Relaxed surfaces of Zr3Cu4Si4 (Immm)

Miller indices refer to the conventional cell with roughly a = 13.1 Å, b = 6.4 Å, c = 3.9 Å. A slab's termination, or an adsorbate's site, needn't be the most stable one. Unless it was free, the lattice is the bulk crystal's, which may come from another functional.

A (121) slab (12 Cu, 12 Si and 9 Zr atoms), relaxed in PBE:
33
Lattice="7.5677 0 0 -2.7891 8.9771 0 0 0 21.2884" pbc="T T F"
Cu -0.617 3.458 7.644
Si -0.156 5.729 7.772
Si 3.65 6.979 7.822
Cu 1.355 7.571 7.982
Zr 6.006 0.641 8.146
Cu 3.253 1.189 8.202
Si 0.984 1.899 8.306
Zr 2.227 4.521 8.343
Cu 5.175 5.351 8.476
Si 4.716 3.023 8.613
Zr -1.456 8.057 8.601
Cu 0.476 6.379 10.011
Si 0.991 8.722 10.166
Si -0.003 0.891 10.314
Zr -0.409 3.686 10.364
Cu 4.335 4.276 10.636
Zr 3.417 7.406 10.644
Cu 5.288 1.559 10.653
Zr 2.464 2.148 10.924
Si 2.058 4.944 10.974
Si -1.725 6.089 11.122
Cu -1.21 8.433 11.277
Si 4.906 2.811 12.676
Zr 0.721 6.755 12.687
Cu 4.447 0.484 12.812
Zr -0.172 1.313 12.945
Si 1.071 3.936 12.982
Cu -1.198 4.645 13.086
Zr 3.616 5.194 13.142
Cu -2.09 7.241 13.306
Si 2.211 0.106 13.516
Si 3.183 7.833 13.466
Cu 2.672 2.377 13.644

A (121) slab with H added as an adsorbate (12 Cu, 1 H, 12 Si and 9 Zr atoms), relaxed in PBE with the first 17 atoms held:
34
Lattice="7.5677 0 0 -2.7891 8.9771 0 0 0 21.2884" pbc="T T F"
Cu -0.617 3.458 6.394
Si -0.156 5.729 6.522
Si 3.65 6.979 6.572
Cu 1.355 7.571 6.732
Zr 6.006 0.641 6.896
Cu 3.253 1.189 6.952
Si 0.984 1.899 7.056
Zr 2.227 4.521 7.093
Cu 5.175 5.351 7.226
Si 4.716 3.023 7.363
Zr -1.456 8.057 7.351
Cu 0.476 6.379 8.761
Si 0.991 8.722 8.916
Si -0.003 0.891 9.064
Zr -0.409 3.686 9.114
Cu 5.288 1.559 9.403
Zr 3.417 7.406 9.394
Cu 4.323 4.269 9.395
Zr 2.448 2.134 9.685
Si 2.053 4.942 9.723
Si -1.721 6.099 9.765
Cu -1.231 8.423 10.05
Si 4.869 2.797 11.416
Zr 0.74 6.768 11.397
Cu 4.422 0.483 11.544
Zr -0.193 1.308 11.699
Si 1.049 3.941 11.743
Cu -1.22 4.619 11.815
Zr 3.577 5.175 11.927
Cu -2.129 7.266 12.084
Si 3.146 7.842 12.217
Si 2.197 0.105 12.279
Cu 2.64 2.38 12.411
H 5.45 5.715 12.835

A (121) slab with H added as an adsorbate (12 Cu, 1 H, 12 Si and 9 Zr atoms), relaxed in PBE with the first 17 atoms held:
34
Lattice="7.5677 0 0 -2.7891 8.9771 0 0 0 21.2884" pbc="T T F"
Cu -0.617 3.458 6.394
Si -0.156 5.729 6.522
Si 3.65 6.979 6.572
Cu 1.355 7.571 6.732
Zr 6.006 0.641 6.896
Cu 3.253 1.189 6.952
Si 0.984 1.899 7.056
Zr 2.227 4.521 7.093
Cu 5.175 5.351 7.226
Si 4.716 3.023 7.363
Zr -1.456 8.057 7.351
Cu 0.476 6.379 8.761
Si 0.991 8.722 8.916
Si -0.003 0.891 9.064
Zr -0.409 3.686 9.114
Cu 5.288 1.559 9.403
Zr 3.417 7.406 9.394
Cu 4.329 4.286 9.419
Si 2.061 4.938 9.742
Zr 2.456 2.142 9.756
Si -1.721 6.09 9.833
Cu -1.215 8.431 10.035
Si 4.885 2.779 11.386
Zr 0.682 6.732 11.449
Cu 4.419 0.45 11.54
Si 0.982 3.885 11.629
Zr -0.208 1.268 11.696
Cu -1.276 4.649 11.799
Cu -2.143 7.198 12.009
Zr 3.52 5.047 12.083
Si 3.142 7.771 12.21
Si 2.18 0.111 12.275
Cu 2.623 2.428 12.57
H 3.15 3.655 13.563

A (121) slab with H added as an adsorbate (12 Cu, 1 H, 12 Si and 9 Zr atoms), relaxed in PBE with the first 17 atoms held:
34
Lattice="7.5677 0 0 -2.7891 8.9771 0 0 0 21.2884" pbc="T T F"
Cu -0.617 3.458 6.394
Si -0.156 5.729 6.522
Si 3.65 6.979 6.572
Cu 1.355 7.571 6.732
Zr 6.006 0.641 6.896
Cu 3.253 1.189 6.952
Si 0.984 1.899 7.056
Zr 2.227 4.521 7.093
Cu 5.175 5.351 7.226
Si 4.716 3.023 7.363
Zr -1.456 8.057 7.351
Cu 0.476 6.379 8.761
Si 0.991 8.722 8.916
Si -0.003 0.891 9.064
Zr -0.409 3.686 9.114
Cu 5.288 1.559 9.403
Zr 3.417 7.406 9.394
Cu 4.338 4.279 9.391
Zr 2.462 2.146 9.665
Si 2.057 4.938 9.713
Si -1.725 6.094 9.853
Cu -1.22 8.434 10.047
Si 4.91 2.813 11.432
Zr 0.726 6.743 11.42
Cu 4.435 0.477 11.537
Zr -0.151 1.369 11.704
Si 1.069 3.923 11.717
Cu -1.201 4.652 11.834
Zr 3.603 5.19 11.888
Cu -2.059 7.204 12.076
Si 3.276 7.925 12.134
Si 2.214 0.102 12.283
Cu 2.681 2.379 12.391
H 2.364 6.655 12.852
